Relaxed structures from a DFT study of the reaction N-MoCl4* + N2H4 → N-MoCl3(NHNH2)* + HCl (co-reactant's ligand exchange; following N-H* + MoCl5 → N-MoCl4* + HCl; the grafted Mo is bonded to one N of the surface; one surface proton has also moved) on β-Si3N4(0001) with 6.0 NH2 and 6.0 NH per nm²

They can include metastable forms and reference structures, such as a clean host or a free molecule. Learned potentials proposed many of the starting structures, and made any amorphous part.

A slab (Cl4H48MoN71Si45, net moment 1 μB), relaxed in r2SCAN+rVV10 with the first 60 atoms held:
169
Lattice="13.1581 0 0 -6.5791 11.3953 0 0 0 27.5" pbc="T T F"
H 10.907 0.976 6
H 6.859 1.361 6
H 1.971 1.461 6
H 4.328 4.775 6
H 0.28 5.159 6
H 8.55 5.26 6
H -2.251 8.573 6
H 6.859 8.958 6
H 1.971 9.058 6
H 4.546 1.866 6.36
H -0.657 2.727 6.36
H 9.268 3.005 6.359
H -2.033 5.664 6.36
H 5.922 6.525 6.36
H 2.69 6.803 6.359
H 4.546 9.463 6.36
H -0.657 10.323 6.36
H -3.89 10.602 6.359
N 8.772 0 7.197
Si 10.487 0.212 7.197
Si 7.731 1.378 7.197
Si 1.52 2.207 7.197
N -0.203 2.392 7.197
N 4.609 2.426 7.197
N 8.752 2.779 7.197
N 2.193 3.798 7.197
Si 3.908 4.011 7.197
Si 1.152 5.177 7.197
Si 8.099 6.006 7.197
N -1.97 6.225 7.197
N 6.376 6.19 7.197
N 2.173 6.577 7.197
N -4.386 7.597 7.197
Si -2.672 7.809 7.197
Si 7.731 8.975 7.197
Si 1.52 9.804 7.197
N -0.203 9.989 7.197
N 4.609 10.023 7.197
N -4.406 10.375 7.197
N 4.386 0 8.649
N 10.985 1.02 8.649
N 1.97 1.372 8.649
N 6.782 1.406 8.649
Si 5.059 1.591 8.649
Si -1.152 2.42 8.649
Si 9.251 3.586 8.649
N -2.193 3.798 8.649
N 4.406 4.818 8.649
N 0.203 5.205 8.649
N 8.549 5.171 8.649
Si -1.52 5.39 8.649
Si 5.427 6.218 8.649
Si 2.672 7.384 8.649
N 4.386 7.597 8.649
N -2.173 8.617 8.649
N 1.97 8.969 8.649
N 6.782 9.003 8.649
Si 5.059 9.188 8.649
Si -1.152 10.017 8.649
Si -3.908 11.183 8.649
N 8.774 0 10.12
Si 10.495 0.197 10.102
Si 7.737 1.385 10.101
Si 1.507 2.208 10.107
N -0.22 2.401 10.101
N 4.612 2.411 10.093
N 8.756 2.792 10.091
N 2.188 3.801 10.127
Si 3.914 3.998 10.105
Si 1.164 5.191 10.102
Si 8.086 6.011 10.097
N -1.97 6.209 10.108
N 6.364 6.187 10.096
N 2.178 6.591 10.098
N -4.382 7.6 10.123
Si -2.669 7.807 10.099
Si 7.737 8.99 10.102
Si 1.511 9.805 10.101
N -0.216 9.988 10.09
N 4.621 10.007 10.094
N -4.395 10.388 10.096
N 6.793 1.418 11.549
N 8.568 5.191 11.548
Si -1.495 5.339 11.517
N 1.956 8.972 11.548
N 4.386 0.001 11.647
N 10.991 0.996 11.553
N 1.951 1.38 11.559
Si 5.075 1.592 11.56
Si -1.16 2.39 11.568
Si 9.234 3.593 11.553
N 4.413 4.796 11.552
N 0.211 5.235 11.574
Si 5.414 6.198 11.558
Si 2.67 7.403 11.562
N 4.389 7.59 11.646
N -2.148 8.596 11.555
N 6.799 9.002 11.553
Si 5.079 9.177 11.557
Si -1.148 10.022 11.555
Si -3.914 11.204 11.56
N 10.959 3.788 11.652
N -0.151 2.427 12.94
N 4.576 2.457 12.941
N 8.746 2.722 12.932
N 6.426 6.194 12.935
N 2.165 6.532 12.945
N -0.144 10.017 12.932
N 4.585 10.044 12.935
N -4.407 10.309 12.927
Si 10.481 0.21 13.021
Si 7.72 1.354 13.017
Si 1.543 2.202 13.04
Si 3.917 4.032 13.036
Si 1.185 5.148 13.02
Si 8.108 5.996 13.016
N -1.991 6.227 13.022
Si -2.712 7.921 13.028
Si 7.717 8.954 13.023
Si 1.554 9.803 13.02
N 8.775 0.001 13.143
N 2.207 3.792 13.14
N -4.375 7.583 13.147
H 4.185 1.832 13.645
H 9.512 2.665 13.604
H -2.653 5.621 13.563
H -1.167 6.249 13.645
H 4.179 9.417 13.631
H -0.474 10.701 13.615
H 2.891 6.534 13.662
H 6.063 6.821 13.652
H -3.727 10.373 13.682
H -0.583 2.86 13.751
N 10.886 1.089 14.425
N 6.732 1.266 14.422
N 2.096 1.399 14.45
N 4.32 4.94 14.427
N 8.775 5.179 14.364
N -2.194 8.734 14.424
N 6.757 8.849 14.442
N 2.155 9.006 14.412
H 8.541 4.216 14.544
N 0.238 5.226 14.497
H -1.217 8.991 14.476
H 6.078 2.011 14.612
H 6.09 9.58 14.638
H 1.711 0.491 14.664
H 11.832 1.275 14.711
H 5.287 5.099 14.658
H 1.796 8.102 14.681
H 10.291 0.988 15.232
H 3.759 4.744 15.25
H 8.975 5.687 15.215
H 2.203 9.59 15.236
H 7.195 0.96 15.266
H 2.085 1.996 15.273
H -2.48 8.301 15.295
H 7.246 8.557 15.277
Mo 0.002 5.179 16.23
Cl -1.118 3.096 16.493
Cl -2.132 6.215 16.601
Cl 2.061 4.035 16.738
Cl 0.992 7.248 16.861
N -0.084 4.982 18.622
H -0.26 4 18.816
H -0.918 5.47 18.939
H 1.799 4.877 19.172
H 1.187 6.349 19.241
N 0.989 5.389 19.519

A slab (Cl3H47MoN71Si45, net moment 1 μB), relaxed in r2SCAN+rVV10 with the first 60 atoms held:
167
Lattice="13.1581 0 0 -6.5791 11.3953 0 0 0 27.5" pbc="T T F"
H 10.907 0.976 6
H 6.859 1.361 6
H 1.971 1.461 6
H 4.328 4.775 6
H 0.28 5.159 6
H 8.55 5.26 6
H -2.251 8.573 6
H 6.859 8.958 6
H 1.971 9.058 6
H 4.546 1.866 6.36
H -0.657 2.727 6.36
H 9.268 3.005 6.359
H -2.033 5.664 6.36
H 5.922 6.525 6.36
H 2.69 6.803 6.359
H 4.546 9.463 6.36
H -0.657 10.323 6.36
H -3.89 10.602 6.359
N 8.772 0 7.197
Si 10.487 0.212 7.197
Si 7.731 1.378 7.197
Si 1.52 2.207 7.197
N -0.203 2.392 7.197
N 4.609 2.426 7.197
N 8.752 2.779 7.197
N 2.193 3.798 7.197
Si 3.908 4.011 7.197
Si 1.152 5.177 7.197
Si 8.099 6.006 7.197
N -1.97 6.225 7.197
N 6.376 6.19 7.197
N 2.173 6.577 7.197
N -4.386 7.597 7.197
Si -2.672 7.809 7.197
Si 7.731 8.975 7.197
Si 1.52 9.804 7.197
N -0.203 9.989 7.197
N 4.609 10.023 7.197
N -4.406 10.375 7.197
N 4.386 0 8.649
N 10.985 1.02 8.649
N 1.97 1.372 8.649
N 6.782 1.406 8.649
Si 5.059 1.591 8.649
Si -1.152 2.42 8.649
Si 9.251 3.586 8.649
N -2.193 3.798 8.649
N 4.406 4.818 8.649
N 0.203 5.205 8.649
N 8.549 5.171 8.649
Si -1.52 5.39 8.649
Si 5.427 6.218 8.649
Si 2.672 7.384 8.649
N 4.386 7.597 8.649
N -2.173 8.617 8.649
N 1.97 8.969 8.649
N 6.782 9.003 8.649
Si 5.059 9.188 8.649
Si -1.152 10.017 8.649
Si -3.908 11.183 8.649
N 8.775 -0.001 10.125
Si 10.495 0.198 10.105
Si 7.736 1.384 10.102
Si 1.508 2.207 10.105
N -0.22 2.398 10.099
N 4.615 2.412 10.094
N 8.756 2.791 10.091
N 2.19 3.801 10.122
Si 3.915 3.998 10.104
Si 1.166 5.192 10.098
Si 8.085 6.01 10.097
N -1.974 6.209 10.105
N 6.363 6.188 10.096
N 2.179 6.593 10.097
N -4.384 7.6 10.126
Si -2.67 7.807 10.099
Si 7.736 8.99 10.102
Si 1.511 9.803 10.106
N -0.215 9.987 10.09
N 4.622 10.009 10.098
N -4.394 10.385 10.095
N 8.565 5.188 11.548
Si -1.494 5.338 11.511
N 4.387 0 11.645
N 10.99 0.998 11.56
N 1.95 1.374 11.553
N 6.795 1.412 11.552
Si 5.076 1.591 11.561
Si -1.157 2.391 11.565
Si 9.234 3.591 11.553
N 4.413 4.799 11.551
N 0.21 5.232 11.561
Si 5.411 6.201 11.557
Si 2.669 7.402 11.564
N -2.146 8.594 11.556
N 1.957 8.974 11.557
N 6.798 9.006 11.556
Si 5.078 9.182 11.563
Si -1.148 10.021 11.554
Si -3.912 11.201 11.557
N 10.959 3.787 11.653
N 4.388 7.595 11.65
N -0.148 2.418 12.937
N 4.579 2.458 12.94
N 8.746 2.715 12.928
N 6.422 6.197 12.934
N 2.164 6.526 12.939
N -0.145 10.025 12.931
N 4.584 10.051 12.948
N -4.4 10.303 12.924
Si 10.485 0.224 13.034
Si 7.72 1.348 13.022
Si 1.549 2.198 13.033
Si 3.914 4.032 13.034
Si 1.178 5.143 13.011
Si 8.103 5.995 13.013
N -1.994 6.223 13.016
Si -2.71 7.915 13.029
Si 7.72 8.951 13.023
Si 1.55 9.797 13.035
N 2.206 3.788 13.127
N -4.374 7.579 13.151
N 2.202 11.391 13.172
H -2.656 5.614 13.548
H 4.177 1.833 13.64
H 9.506 2.668 13.607
H -1.168 6.225 13.641
H 4.181 9.419 13.64
H -0.481 10.704 13.614
H -0.549 2.936 13.713
H 2.889 6.521 13.657
H 6.058 6.819 13.653
H -3.718 10.366 13.676
N 10.893 1.135 14.442
N 6.729 1.271 14.425
N 2.109 1.386 14.434
N 4.311 4.938 14.428
N 0.198 5.193 14.446
N 8.751 5.165 14.362
N -2.189 8.724 14.427
N 6.756 8.856 14.44
N 2.108 8.983 14.44
H 8.473 4.212 14.537
H -1.214 8.988 14.472
H 1.729 0.475 14.641
H 6.063 2.007 14.605
H 6.093 9.593 14.628
H 11.855 1.3 14.699
H 5.276 5.096 14.668
H 1.752 8.069 14.682
H 3.744 4.733 15.246
H 8.953 5.672 15.212
H 10.358 0.886 15.263
H 7.178 0.956 15.273
H 2.098 1.98 15.26
H -2.465 8.279 15.296
H 7.243 8.572 15.279
H 2.139 9.552 15.275
Mo -0.039 5.113 16.189
H 11.117 3.476 16.579
Cl -2.191 6.163 16.576
N -1.031 3.392 16.672
Cl 2.012 3.927 16.66
Cl 0.914 7.033 17.202
N -0.675 3.901 17.972
H -0.064 3.259 18.46
H -1.462 4.207 18.531
